Relaxed point defects in Ga3AlAs4 (P-43m)

Each is one defect in a periodic cell, named by the atoms that it adds and removes. Nearby atoms may have rearranged, and its site needn't be the most stable one. Unless it was free, the lattice is the bulk crystal's, which may come from another functional.

Ge in place of one As atom (Al12As47Ga36Ge, charge -1), relaxed in r2SCAN:
96
Lattice="5.6701 11.3403 5.6701 5.6701 5.6701 -11.3403 -5.6701 11.3403 -5.6701" pbc="T T T"
Ga 0 14.186 -14.172
Ga 2.792 17.053 -14.215
Ga 2.831 22.67 -14.177
As 1.428 15.597 -12.759
Al -0.005 17.002 -11.354
Ga 2.832 19.847 -11.356
Ga 2.85 8.505 -11.336
Al 5.665 11.32 -11.343
Ga 2.825 14.169 -11.347
Al 5.662 17.012 -11.345
As 4.248 9.929 -9.907
As 1.411 12.759 -9.933
As -1.419 15.598 -9.927
As 4.25 15.59 -9.93
As 1.409 18.428 -9.935
As 4.248 21.267 -9.926
Ga 2.846 5.673 -8.5
Ga 5.701 8.465 -8.537
Ga -2.831 11.342 -8.495
Ga 2.825 11.34 -8.516
Ga -0.007 14.163 -8.516
Ga 5.663 14.167 -8.505
Ga 2.835 17.012 -8.513
Ga 5.674 19.846 -8.508
Ga 2.834 22.684 -8.505
As 4.249 7.099 -7.079
As 1.412 9.927 -7.09
As 7.068 9.931 -7.088
As -1.409 12.767 -7.089
As 4.246 12.751 -7.084
As 1.412 15.594 -7.103
As 7.084 15.591 -7.093
As 4.259 18.427 -7.09
As 1.414 21.266 -7.09
As 7.089 21.263 -7.088
As 4.256 24.097 -7.086
Ga -2.832 8.515 -5.669
Ga 2.823 8.494 -5.674
Al -5.662 11.337 -5.661
Al -0.014 11.331 -5.673
Al 5.666 11.331 -5.668
Ga 2.827 14.174 -5.674
Ga 8.497 14.164 -5.663
Al 0 17 -5.673
Al 5.674 17.005 -5.671
Ga 2.838 19.844 -5.672
Al 5.673 22.676 -5.672
Ga -2.868 14.134 -5.639
As 1.406 7.089 -4.258
As 4.237 9.925 -4.256
Ge -4.274 12.753 -4.274
As 1.405 12.759 -4.26
As 7.068 12.754 -4.253
As -1.42 15.602 -4.27
As 4.249 15.596 -4.255
As 9.908 15.585 -4.263
As 1.415 18.423 -4.272
As 7.087 18.426 -4.259
As 4.252 21.267 -4.257
As -1.421 9.927 -4.241
Ga 0.003 2.835 -2.819
Ga -2.837 5.674 -2.835
Ga 2.823 5.669 -2.844
Ga -0.008 8.5 -2.843
Ga 5.665 8.503 -2.841
Ga 2.824 11.341 -2.833
Ga -0.019 14.177 -2.837
Ga 5.668 14.175 -2.83
Ga 2.833 17.014 -2.835
Ga 0.007 19.833 -2.842
Ga 5.671 19.842 -2.837
As 1.431 4.26 -1.421
As -1.413 7.085 -1.413
As 4.255 7.081 -1.423
As 1.408 9.92 -1.418
As -1.418 12.748 -1.416
As 4.25 12.756 -1.412
As 1.413 15.596 -1.422
As 7.084 15.598 -1.417
As -1.42 18.425 -1.42
As 4.254 18.426 -1.414
As 1.407 21.256 -1.431
Ga 2.834 8.496 -0.004
Al 5.668 11.334 0.005
Ga 2.83 14.176 0.004
Ga 8.503 14.172 0.002
Al -0.001 17.01 0
Al 5.667 17.005 0.004
As 1.406 7.084 1.408
As 4.247 9.919 1.415
As 1.409 12.751 1.409
As 7.081 12.757 1.416
As 4.251 15.593 1.419
As 1.411 18.432 1.412
Ga 2.834 11.346 2.835
As 4.251 12.746 4.251

Ge in place of one As atom (Al12As47Ga36Ge, atomic moments summing to 0.6 μB), relaxed in r2SCAN:
96
Lattice="5.6701 11.3403 5.6701 5.6701 5.6701 -11.3403 -5.6701 11.3403 -5.6701" pbc="T T T"
As 1.422 15.58 -12.765
Al -0.003 16.998 -11.361
Ga 2.83 19.839 -11.364
Ga 2.825 14.167 -11.348
Al 5.665 28.335 -11.343
As 4.241 9.921 -9.923
As 1.404 12.749 -9.931
As -1.425 15.584 -9.932
As 4.245 15.586 -9.935
As 1.406 18.42 -9.943
As 4.242 21.254 -9.933
Ga 5.7 8.491 -8.551
Ga 2.821 11.338 -8.514
Ga -0.012 14.167 -8.51
Ga 5.659 14.168 -8.511
Ga 2.829 17.009 -8.521
Ga 5.666 19.837 -8.516
Ga 2.83 22.674 -8.515
Ga 5.666 25.512 -8.511
As 4.259 7.086 -7.104
As 1.409 9.914 -7.095
As 7.074 9.921 -7.097
As 4.244 12.746 -7.093
As -1.431 12.757 -7.08
As 1.41 15.587 -7.102
As 7.078 15.587 -7.099
As 4.25 18.419 -7.095
As 1.41 21.256 -7.096
As 7.079 21.254 -7.093
As 4.249 24.086 -7.094
Ga 2.83 8.496 -5.683
Al -0.019 11.327 -5.673
Al 5.662 11.33 -5.677
Ga 2.824 14.168 -5.676
Ga 8.489 14.16 -5.674
Al -0.004 17.001 -5.677
Al 5.664 16.999 -5.677
Ga 2.831 19.837 -5.676
Ga 8.51 19.835 -5.676
Al 5.664 22.669 -5.675
Ga -2.875 14.164 -5.635
As 1.41 7.077 -4.266
As 4.239 9.915 -4.262
Ge -4.277 12.719 -4.279
As 1.4 12.75 -4.265
As 7.069 12.743 -4.262
As -1.423 15.593 -4.264
As 4.244 15.586 -4.259
As 9.901 15.57 -4.267
As 1.41 18.414 -4.271
As 7.08 18.417 -4.266
As 4.244 21.257 -4.257
As -1.423 9.909 -4.248
Ga -2.876 11.368 -2.878
Ga 2.828 5.667 -2.848
Ga -0.007 8.495 -2.846
Ga 5.665 8.498 -2.847
Ga 2.82 11.337 -2.841
Ga -0.021 14.169 -2.838
Ga 5.662 14.166 -2.839
Ga 2.825 17.004 -2.838
Ga 8.509 17.006 -2.842
Ga -0.004 19.83 -2.848
Ga 5.663 19.834 -2.842
Ga 2.827 22.677 -2.828
As 1.419 4.25 -1.427
As -1.421 7.074 -1.421
As 4.25 7.076 -1.426
As 1.407 9.915 -1.426
As -1.427 12.736 -1.428
As 4.245 12.747 -1.42
As 1.409 15.584 -1.426
As 7.082 15.585 -1.427
As -1.424 18.418 -1.423
As 4.248 18.416 -1.419
As 1.403 21.241 -1.437
Al -0.008 5.656 -0.008
Ga 2.83 8.499 -0.01
Al -0.013 11.339 -0.014
Al 5.663 11.329 -0.004
Ga 2.826 14.167 -0.001
Ga 8.497 14.163 -0.005
Al -0.008 16.999 -0.008
Al 5.665 16.997 -0.005
Ga 2.828 19.843 -0.002
As 1.405 7.081 1.404
As 4.242 9.916 1.41
As 1.402 12.741 1.402
As 7.075 12.747 1.412
As 4.248 15.584 1.411
As 1.406 18.414 1.407
Ga 2.828 5.667 2.83
Ga 2.827 11.343 2.828
Ga 5.664 14.165 2.843
Ga 2.828 17.002 2.829
As 4.245 12.736 4.245

Se in place of one As atom (Al6As23Ga18Se, charge -1), loosely relaxed in r2SCAN:
48
Lattice="-5.6701 -5.6701 5.6701 -5.6701 5.6701 5.6701 -5.6701 0 -11.3403" pbc="T T T"
Ga -8.5 -0.044 -8.493
As -9.94 -1.438 -7.061
As -7.097 1.338 -7.076
Ga -8.483 -2.843 -5.689
Al -5.674 -0.022 -5.669
Ga -8.533 2.748 -5.648
As -12.726 4.275 -4.282
Se -9.94 -4.253 -4.215
As -7.082 -1.438 -4.247
As -9.965 1.38 -4.21
Ga -8.473 0.001 -2.827
Ga -2.816 0.002 -2.844
Ga -11.353 2.854 -2.831
Ga -12.155 -1.988 -1.997
As -15.562 -1.438 -1.436
As -9.779 -1.441 -1.423
As -4.244 -1.412 -1.43
As -12.762 1.427 -1.441
As -7.053 1.436 -1.424
As -9.918 4.262 -1.43
Al -11.347 -0.095 -0.105
Ga -8.457 -2.852 0.006
Al -16.94 -0.005 -0.018
Al -5.657 0.007 -0.002
Ga -8.504 2.826 -0.009
As -9.904 -4.26 1.406
As -12.756 -1.458 1.396
As -7.073 -1.407 1.423
As -9.958 1.405 1.37
As -4.238 1.404 1.423
As -7.074 4.263 1.391
Ga -11.319 -2.826 2.823
Ga -5.669 -2.822 2.83
Ga -14.131 -0.06 2.819
Ga -8.517 0.033 2.802
Ga -11.313 2.823 2.82
Ga -5.665 2.845 2.818
As -9.908 -1.409 4.227
As -12.743 1.404 4.223
As -7.083 1.428 4.228
As -7.056 -4.262 4.253
Ga -8.512 -2.852 5.646
Al -11.325 0.014 5.646
Al -5.69 -0.001 5.672
Ga -8.493 2.847 5.653
As -7.094 -1.428 7
As -9.941 1.455 7.066
Ga -8.495 -0.009 8.442

Se in place of one As atom (Al12As47Ga36Se, charge +1), relaxed in r2SCAN:
96
Lattice="5.6701 11.3403 5.6701 5.6701 5.6701 -11.3403 -5.6701 11.3403 -5.6701" pbc="T T T"
As 1.405 15.586 -12.753
Ga 2.849 14.17 -11.328
Al 0.009 17.009 -11.325
Ga 2.839 19.838 -11.322
As 4.242 9.933 -9.945
As 1.413 12.754 -9.929
As -1.42 15.595 -9.926
As 4.255 15.601 -9.919
As 1.419 18.426 -9.921
As 4.256 21.266 -9.921
Ga 2.838 11.352 -8.494
Ga 0.009 14.182 -8.508
Ga 5.678 14.179 -8.503
Ga 2.84 17.011 -8.497
Ga 0.004 19.842 -8.502
Ga 5.671 19.841 -8.501
Ga 2.838 22.679 -8.503
Ga 5.672 25.498 -8.51
Ga 5.594 8.577 -8.437
As 4.25 7.069 -7.08
As 1.417 9.925 -7.094
As 7.109 9.928 -7.086
As -1.406 12.74 -7.094
As 4.268 12.761 -7.086
As 1.419 15.595 -7.084
As 7.091 15.6 -7.086
As 4.258 18.427 -7.083
As 1.418 21.264 -7.092
As 7.088 21.267 -7.09
As 4.257 24.097 -7.085
Ga 2.836 8.513 -5.665
Al 0.018 11.339 -5.665
Al 5.676 11.341 -5.666
Ga -2.764 14.245 -5.746
Ga 2.842 14.172 -5.672
Ga 8.51 14.176 -5.674
Al 0.008 17.011 -5.669
Al 5.668 17.003 -5.67
Ga 2.833 19.841 -5.674
Ga 8.491 19.835 -5.673
Al 5.669 22.673 -5.671
As 1.417 7.084 -4.261
As -1.408 9.914 -4.269
As 4.263 9.924 -4.255
Se -4.251 12.762 -4.254
As 1.426 12.755 -4.258
As 7.094 12.76 -4.257
As 4.253 15.594 -4.256
As 7.076 18.429 -4.258
As 4.248 21.265 -4.257
As -1.412 15.597 -4.236
As 9.929 15.6 -4.245
As 1.418 18.43 -4.25
Ga 2.831 22.682 -2.851
Ga -2.833 5.667 -2.835
Ga 2.849 5.68 -2.835
Ga 0.015 8.499 -2.825
Ga -2.762 11.267 -2.766
Ga 2.849 11.34 -2.835
Ga 0.023 14.167 -2.837
Ga 5.67 14.172 -2.84
Ga 2.842 17.009 -2.835
Ga 8.492 17.012 -2.843
Ga 0.001 19.846 -2.835
Ga 5.665 19.845 -2.836
As 1.4 4.26 -1.43
As -1.415 7.087 -1.418
As 4.26 7.09 -1.408
As 1.426 9.93 -1.421
As -1.404 12.768 -1.409
As 4.262 12.756 -1.418
As 1.423 15.595 -1.42
As 7.088 15.595 -1.424
As -1.406 18.43 -1.411
As 4.259 18.427 -1.415
As 1.429 21.271 -1.415
Al 0.007 5.682 0.003
Ga 2.842 8.509 0.003
Al 0.014 11.33 0.009
Al 5.674 11.334 -0.005
Ga 2.842 14.17 -0.004
Ga 8.506 14.175 -0.007
Al 0.002 16.999 -0.002
Al 5.672 17.002 -0.003
Ga 2.832 19.828 -0.001
As 1.418 7.095 1.413
As 4.259 9.929 1.416
As 1.42 12.765 1.416
As 7.085 12.759 1.404
As 4.252 15.596 1.414
As 1.414 18.421 1.411
Ga 2.839 5.69 2.834
Ga 2.836 11.334 2.832
Ga 5.669 14.166 2.818
As 4.259 12.764 4.255
Al 5.645 11.31 5.642

Se in place of one As atom (Al6As23Ga18Se, charge -1), relaxed in HSE06:
48
Lattice="-5.6701 -5.6701 5.6701 -5.6701 5.6701 5.6701 -5.6701 0 -11.3403" pbc="T T T"
Ga -8.502 -0.039 -8.49
As -7.094 1.334 -7.072
Ga -8.476 -2.827 -5.692
Al -5.668 -0.026 -5.673
Ga -8.531 2.745 -5.649
As -4.241 1.407 -4.259
Se -9.944 -4.238 -4.233
As -7.07 -1.434 -4.243
As -9.969 1.381 -4.201
Ga -8.468 0.003 -2.825
Ga -2.807 0.002 -2.845
Ga -11.365 2.851 -2.823
Ga -12.141 -2.003 -2.009
As -15.55 -1.428 -1.43
As -9.775 -1.436 -1.418
As -4.241 -1.401 -1.429
As -12.769 1.415 -1.435
As -7.05 1.438 -1.425
As -9.913 4.253 -1.432
Al -11.349 -0.098 -0.105
Ga -8.456 -2.857 0.011
Al -16.948 -0.013 -0.011
Al -5.665 0.004 -0.004
Ga -8.501 2.821 -0.005
As -12.763 -1.455 1.387
As -7.077 -1.406 1.422
As -9.964 1.403 1.371
As -4.247 1.401 1.421
As -7.069 4.259 1.389
Ga -11.323 -2.818 2.821
Ga -5.678 -2.827 2.828
Ga -14.139 -0.051 2.811
Ga -8.518 0.034 2.802
Ga -11.311 2.824 2.83
Ga -5.659 2.853 2.824
As -9.906 -1.409 4.23
As -12.741 1.398 4.227
As -7.077 1.427 4.221
As -7.057 -4.266 4.262
As -4.279 -1.435 4.273
Ga -8.513 -2.852 5.649
Al -11.319 0.011 5.648
Ga -8.492 2.843 5.642
Al -5.689 0.006 5.669
As -7.09 -1.427 6.994
As -9.939 1.458 7.064
As -7.07 4.267 7.062
Ga -8.492 -0.008 8.434

Sb in place of one Ga atom (Al12As48Ga35Sb, charge +2), relaxed in r2SCAN:
96
Lattice="5.6701 11.3403 5.6701 5.6701 5.6701 -11.3403 -5.6701 11.3403 -5.6701" pbc="T T T"
Ga 2.893 16.955 -14.108
As 1.42 15.572 -12.751
Ga 2.855 14.172 -11.321
Al 0.052 16.967 -11.297
Ga 2.891 19.783 -11.279
As 4.137 10.016 -10.02
As 1.401 12.769 -9.936
As -1.43 15.596 -9.927
As 4.254 15.605 -9.919
As 1.414 18.424 -9.902
As 4.261 21.278 -9.91
Sb 5.665 8.509 -8.508
Ga 0.004 14.187 -8.5
Ga 5.67 14.19 -8.503
Ga 2.847 17.005 -8.486
Ga 0 19.844 -8.482
Ga 5.671 19.822 -8.507
Ga 2.831 22.678 -8.491
Ga 5.672 25.494 -8.504
Ga 2.78 11.399 -8.448
As 1.391 9.932 -7.088
As -1.41 12.753 -7.098
As 4.258 12.775 -7.081
As 1.418 15.598 -7.086
As 7.085 15.602 -7.091
As 4.253 18.432 -7.08
As 1.414 21.267 -7.084
As 7.074 21.277 -7.102
As 4.257 24.095 -7.084
As 4.154 7.004 -7
As 7.195 10.009 -7
Al -0.004 11.352 -5.655
Ga -2.781 14.232 -5.72
Ga 2.828 14.184 -5.661
Ga 8.491 14.168 -5.684
Al 0.015 17.016 -5.67
Al 5.653 16.994 -5.678
Al 11.292 16.966 -5.71
Ga 2.831 19.844 -5.67
Ga 8.447 19.781 -5.732
Al 5.661 22.671 -5.665
Ga 2.834 25.509 -5.679
Ga 2.781 8.568 -5.614
Al 5.627 11.377 -5.625
As -1.416 9.916 -4.263
As -4.153 12.671 -4.334
As 1.42 12.758 -4.256
As -1.396 15.597 -4.25
As 4.245 15.597 -4.252
As 9.92 15.574 -4.257
As 1.42 18.43 -4.256
As 7.057 18.427 -4.261
As 4.242 21.268 -4.253
As 1.405 7.083 -4.248
As 4.254 9.929 -4.232
As 7.09 12.762 -4.248
Ga 8.448 16.958 -2.894
Ga -2.779 17.071 -2.89
Ga 2.851 5.688 -2.832
Ga 0.009 8.512 -2.821
Ga 2.832 11.354 -2.82
Ga 0.024 14.173 -2.83
Ga 5.652 14.17 -2.839
Ga 2.835 17.013 -2.834
Ga 0.008 19.848 -2.848
Ga 5.646 19.845 -2.837
Ga 2.828 22.688 -2.845
As 1.417 4.261 -1.439
As -1.423 7.093 -1.423
As 4.258 7.088 -1.404
As 1.423 9.929 -1.415
As -1.389 12.755 -1.408
As 4.257 12.758 -1.409
As 1.424 15.596 -1.419
As 7.075 15.588 -1.416
As -1.398 18.439 -1.408
As 4.251 18.43 -1.415
As 1.426 21.267 -1.421
Al 0.044 5.71 -0.043
Ga 2.849 8.517 -0.003
Al 0.017 11.328 0.013
Al 5.67 11.337 0.001
Ga 2.841 14.175 -0.001
Al 0.01 17 -0.003
Al 5.664 17.011 -0.004
Ga 2.829 19.833 0.001
As 1.411 7.109 1.409
As 4.257 9.929 1.416
As 1.421 12.762 1.408
As 7.084 12.763 1.405
As 4.255 15.599 1.411
As 1.413 18.423 1.413
Ga 2.826 11.33 2.819
Ga 5.672 14.174 2.815
Ga 2.839 17.006 2.825
As 4.256 12.753 4.231

Sb in place of one Ga atom (Al12As48Ga35Sb), loosely relaxed in r2SCAN:
96
Lattice="5.6701 11.3403 5.6701 5.6701 5.6701 -11.3403 -5.6701 11.3403 -5.6701" pbc="T T T"
Ga 0.006 14.169 -14.175
As 4.249 12.755 -12.757
As 1.422 15.602 -12.766
Ga 2.838 14.162 -11.343
Al -0.008 16.956 -11.3
Ga 2.87 19.845 -11.322
As 4.133 10.059 -10.054
As 1.408 12.761 -9.943
As -1.424 15.562 -9.898
As 4.251 15.59 -9.931
As 1.409 18.431 -9.944
As 4.277 21.26 -9.91
Sb 5.695 8.447 -8.487
Ga -2.821 11.344 -8.51
Ga 2.803 11.369 -8.498
Ga 0.009 14.158 -8.522
Ga 5.675 14.171 -8.51
Ga 2.832 17.007 -8.518
Ga 5.676 19.827 -8.508
Ga 2.838 22.678 -8.507
As 1.414 9.918 -7.092
As -1.372 12.744 -7.116
As 4.259 12.755 -7.09
As 1.42 15.582 -7.108
As 7.09 15.588 -7.089
As 4.255 18.417 -7.095
As 1.416 21.26 -7.097
As 7.073 21.252 -7.108
As 4.26 24.094 -7.087
As 4.047 6.913 -6.891
As 7.241 10.118 -6.949
Al 0.005 11.33 -5.67
Ga -2.767 14.175 -5.739
Ga 2.835 14.17 -5.676
Ga 8.516 14.167 -5.672
Al 0.012 16.992 -5.691
Al 5.665 16.995 -5.674
Ga 2.837 19.836 -5.681
Ga 8.481 19.824 -5.701
Al 5.671 22.664 -5.675
Ga 2.833 25.505 -5.671
Ga 2.768 8.501 -5.609
Al 5.666 11.382 -5.626
As -4.066 12.588 -4.477
As -1.379 9.893 -4.261
As 4.247 9.919 -4.26
As 1.416 12.753 -4.262
As -1.409 15.592 -4.268
As 4.251 15.584 -4.253
As 1.423 18.407 -4.28
As 7.082 18.415 -4.26
As 4.252 21.257 -4.259
As 1.38 7.072 -4.225
As 7.084 12.785 -4.229
As 9.924 15.601 -4.25
Ga -2.786 11.297 -2.853
Ga -2.771 17.062 -2.853
Ga 0.032 19.838 -2.868
Ga 2.839 5.664 -2.841
Ga -0.01 8.48 -2.825
Ga 5.667 8.497 -2.839
Ga 2.822 11.323 -2.837
Ga 0.004 14.168 -2.844
Ga 5.643 14.158 -2.81
Ga 2.839 17.004 -2.84
Ga 8.446 16.953 -2.827
Ga 5.669 19.836 -2.84
As 1.436 21.238 -1.463
As 1.425 4.248 -1.424
As 4.255 7.08 -1.418
As 1.405 9.914 -1.426
As 4.234 12.732 -1.413
As -1.413 12.752 -1.426
As 1.421 15.587 -1.427
As 7.043 15.562 -1.405
As 4.256 18.422 -1.42
As -1.369 18.454 -1.422
Al 0.006 22.619 -0.06
Al 0.019 5.691 -0.031
Ga 2.837 8.505 -0.01
Al 0 11.329 -0.006
Al 5.67 11.328 -0.005
Ga 2.834 14.164 -0.001
Al 0.01 16.999 -0.005
Al 5.662 17.004 0.005
Ga 2.842 19.841 -0.005
As 1.424 7.087 1.41
As 4.257 9.918 1.407
As 1.414 12.747 1.407
As 7.083 12.748 1.409
As 4.25 15.587 1.416
As 1.418 18.426 1.409
Ga 2.837 11.33 2.828
Ga 5.676 14.167 2.83
Ga 2.835 17.002 2.834
As 4.26 12.748 4.247

Sb in place of one Ga atom (Al12As48Ga35Sb, charge +1, atomic moments summing to 0.6 μB), relaxed in r2SCAN:
96
Lattice="5.6701 11.3403 5.6701 5.6701 5.6701 -11.3403 -5.6701 11.3403 -5.6701" pbc="T T T"
As 4.247 12.762 -12.757
As 1.418 15.592 -12.758
Ga 2.843 14.172 -11.332
Al 0.02 16.963 -11.292
Ga 2.88 19.813 -11.295
As 4.131 10.045 -10.036
As 1.403 12.768 -9.938
As -1.429 15.578 -9.907
As 4.252 15.597 -9.922
As 1.413 18.427 -9.917
As 4.266 21.272 -9.907
Sb 5.677 8.479 -8.497
Ga -2.831 11.342 -8.513
Ga 2.79 11.388 -8.47
Ga 0.006 14.173 -8.508
Ga 5.671 14.18 -8.503
Ga 2.841 17.006 -8.497
Ga -0.003 19.842 -8.496
Ga 5.671 19.829 -8.505
Ga 2.834 22.679 -8.492
Ga 5.673 25.504 -8.501
As 1.403 9.927 -7.087
As -1.392 12.749 -7.106
As 4.257 12.767 -7.081
As 1.417 15.592 -7.093
As 7.085 15.595 -7.087
As 4.255 18.425 -7.084
As 1.413 21.263 -7.088
As 7.071 21.267 -7.105
As 4.257 24.096 -7.082
As 7.215 10.062 -6.967
As 4.095 6.958 -6.934
Al -0.001 11.341 -5.66
Ga -2.773 14.203 -5.728
Ga 2.829 14.178 -5.664
Ga 8.503 14.175 -5.672
Al 0.01 17.005 -5.676
Al 5.659 16.996 -5.673
Ga 2.834 19.841 -5.674
Ga 8.463 19.809 -5.715
Al 5.666 22.669 -5.668
Ga 2.832 25.506 -5.67
Ga 2.77 8.535 -5.605
Al 5.645 11.379 -5.622
As -4.104 12.624 -4.412
As -1.397 9.902 -4.259
As 1.415 12.757 -4.255
As -1.406 15.596 -4.253
As 4.246 15.593 -4.25
As 1.421 18.42 -4.266
As 7.071 18.424 -4.26
As 4.249 21.261 -4.255
As 1.389 7.078 -4.232
As 4.247 9.926 -4.241
As 7.089 12.773 -4.237
As 9.922 15.593 -4.247
Ga 8.444 16.96 -2.855
Ga -2.781 17.067 -2.864
Ga 0.016 19.839 -2.855
Ga 2.842 5.676 -2.832
Ga 0 8.498 -2.819
Ga -2.782 11.292 -2.812
Ga 2.827 11.344 -2.822
Ga 0.01 14.172 -2.831
Ga 5.649 14.167 -2.826
Ga 2.834 17.009 -2.834
Ga 5.66 19.84 -2.836
As 1.418 4.254 -1.427
As 4.256 7.085 -1.41
As 1.414 9.923 -1.416
As -1.404 12.753 -1.413
As 4.248 12.751 -1.408
As 1.42 15.592 -1.419
As 7.058 15.574 -1.407
As -1.389 18.446 -1.409
As 4.254 18.424 -1.417
As 1.431 21.248 -1.443
Al -0.02 22.625 -0.051
Al 0.03 5.703 -0.034
Ga 2.843 8.511 -0.003
Al 0.008 11.33 0.009
Al 5.668 11.333 0
Ga 2.834 14.17 0.005
Al 0.01 17.002 0
Al 5.661 17.007 0.004
Ga 2.837 19.835 -0.002
As 1.416 7.099 1.413
As 4.257 9.923 1.416
As 1.417 12.755 1.415
As 7.082 12.754 1.411
As 4.25 15.593 1.417
As 1.415 18.428 1.414
Ga 2.832 11.329 2.829
Ga 5.672 14.17 2.825
Ga 2.835 17.007 2.832
As 4.257 12.752 4.243

Sb in place of one Ga atom (Al6As24Ga17Sb, charge +2), loosely relaxed in HSE06:
48
Lattice="-5.6701 -5.6701 5.6701 -5.6701 5.6701 5.6701 -5.6701 0 -11.3403" pbc="T T T"
As -7.168 1.352 -7.014
Ga -8.46 -2.775 -5.709
Al -5.614 -0.022 -5.639
Ga -8.546 2.897 -5.63
As -9.834 -4.322 -4.325
As -7.064 -1.417 -4.249
As -9.929 1.42 -4.248
As -4.246 1.418 -4.237
Ga -8.454 0.043 -2.88
Sb -11.339 -2.834 -2.838
Ga -2.832 -0.018 -2.834
Ga -11.337 2.848 -2.834
Ga -5.659 2.829 -2.822
As -4.248 -1.415 -1.414
As -12.748 1.419 -1.42
As -7.08 1.42 -1.41
As -9.919 4.244 -1.413
As -9.838 -1.35 -1.347
Ga -8.453 -2.891 0.043
Al -11.369 0.038 0.04
Al -5.671 -0.01 -0.01
Al -0.053 -0.022 -0.029
Ga -8.496 2.832 0.006
As -12.743 -1.419 1.426
As -7.08 -1.409 1.417
As -9.906 1.415 1.42
As -4.277 1.417 1.416
As -7.089 4.254 1.414
Ga -5.677 -2.84 2.821
Ga -8.502 -0.01 2.836
Ga -2.876 -0.033 2.776
Ga -11.312 2.832 2.84
Ga -5.694 2.832 2.829
Ga -14.127 -0.035 2.896
As -7.087 -4.252 4.238
As -4.262 -1.419 4.244
As -9.926 -1.409 4.253
As -12.728 1.417 4.255
As -7.097 1.415 4.253
As -4.273 4.253 4.25
Ga -8.555 -2.892 5.623
Al -5.637 0.036 5.633
Al -11.335 -0.012 5.681
Ga -8.511 2.832 5.662
As -7.173 -1.349 7.017
As -9.927 1.422 7.078
As -7.087 4.242 7.085
Ga -8.556 0.045 8.55

Sb in place of one Ga atom (Al6As24Ga17Sb, charge +1, atomic moments summing to 0.5 μB), relaxed in HSE06:
48
Lattice="-5.6701 -5.6701 5.6701 -5.6701 5.6701 5.6701 -5.6701 0 -11.3403" pbc="T T T"
As -7.194 1.301 -6.974
Ga -8.453 -2.8 -5.7
Al -5.631 -0.028 -5.628
Ga -8.536 2.873 -5.637
As -9.792 -4.378 -4.368
As -12.75 4.25 -4.253
As -7.066 -1.424 -4.23
As -9.927 1.424 -4.239
Ga -8.444 0.055 -2.856
Sb -11.323 -2.833 -2.831
Ga -2.828 -0.014 -2.833
Ga -11.33 2.85 -2.832
As -4.243 -1.407 -1.399
As -12.731 1.421 -1.425
As -7.057 1.443 -1.409
As -9.913 4.253 -1.412
As -9.783 -1.284 -1.286
Al -11.344 0.05 0.049
Al -5.665 0.002 0
Ga -8.494 2.839 0.005
Ga -8.447 -2.856 0.051
As -9.906 -4.252 1.427
As -12.726 -1.429 1.416
As -7.063 -1.4 1.44
As -9.908 1.44 1.437
As -4.253 1.416 1.413
As -7.079 4.261 1.41
Ga -11.313 -2.832 2.836
Ga -5.674 -2.835 2.843
Ga -8.493 0.01 2.84
Ga -2.873 -0.041 2.803
Ga -5.675 2.834 2.814
Ga -14.116 -0.041 2.872
Ga -11.315 2.841 2.864
As -7.086 -4.254 4.246
As -9.925 -1.399 4.24
As -7.081 1.436 4.248
As -4.26 4.244 4.238
As -4.264 -1.428 4.263
As -12.737 1.421 4.263
Ga -8.543 -2.861 5.626
Al -5.648 0.042 5.64
Al -5.695 5.641 5.634
Al -11.331 0 5.677
Ga -8.501 2.835 5.672
As -7.2 -1.304 6.982
As -9.934 1.436 7.087
Ga -8.547 0.049 8.535

Si in place of one Ga atom (Al6As24Ga17Si, charge -1), loosely relaxed in r2SCAN:
48
Lattice="-5.6701 -5.6701 5.6701 -5.6701 5.6701 5.6701 -5.6701 0 -11.3403" pbc="T T T"
Ga -8.54 -0.043 -8.459
As -7.101 1.424 -7.09
Ga -8.455 -2.793 -5.657
Al -5.629 0.031 -5.685
Ga -8.52 2.888 -5.677
Al -11.318 -0.009 -5.637
Al -11.421 -5.551 -5.547
As -9.878 1.41 -4.255
As -9.81 -4.238 -4.221
As -12.772 -1.417 -4.233
As -7.058 -1.357 -4.249
As -12.772 4.224 -4.22
Si -12.061 -3.64 -3.637
Ga -5.662 -2.821 -2.847
Ga -14.192 -0.013 -2.758
Ga -2.842 0.002 -2.849
Ga -11.335 2.799 -2.849
Ga -8.534 -0.032 -2.749
As -10.026 -1.499 -1.522
As -7.068 -4.211 -1.383
As -4.241 -1.417 -1.407
As -12.737 1.412 -1.385
As -7.067 1.428 -1.41
As -9.913 4.245 -1.425
Ga -8.547 -2.727 -0.048
Al -11.247 -0.026 -0.031
Al -5.652 0.02 0.011
Ga -8.481 2.847 0.004
As -9.892 -4.224 1.399
As -12.734 -1.39 1.407
As -7.077 -1.395 1.412
As -9.9 1.434 1.417
As -4.234 1.427 1.431
As -7.068 4.263 1.423
Ga -5.692 -2.859 2.816
Ga -11.345 -2.835 2.812
Ga -8.493 0.014 2.835
Ga -14.112 -0.006 2.888
Ga -5.65 2.839 2.851
As -7.112 -4.24 4.227
As -9.953 -1.39 4.222
As -4.296 -1.466 4.276
As -7.066 1.405 4.27
As -4.33 4.299 4.316
Ga -8.528 -2.803 5.638
Al -11.33 0.02 5.674
Ga -8.488 2.818 5.68
As -9.899 1.401 7.108
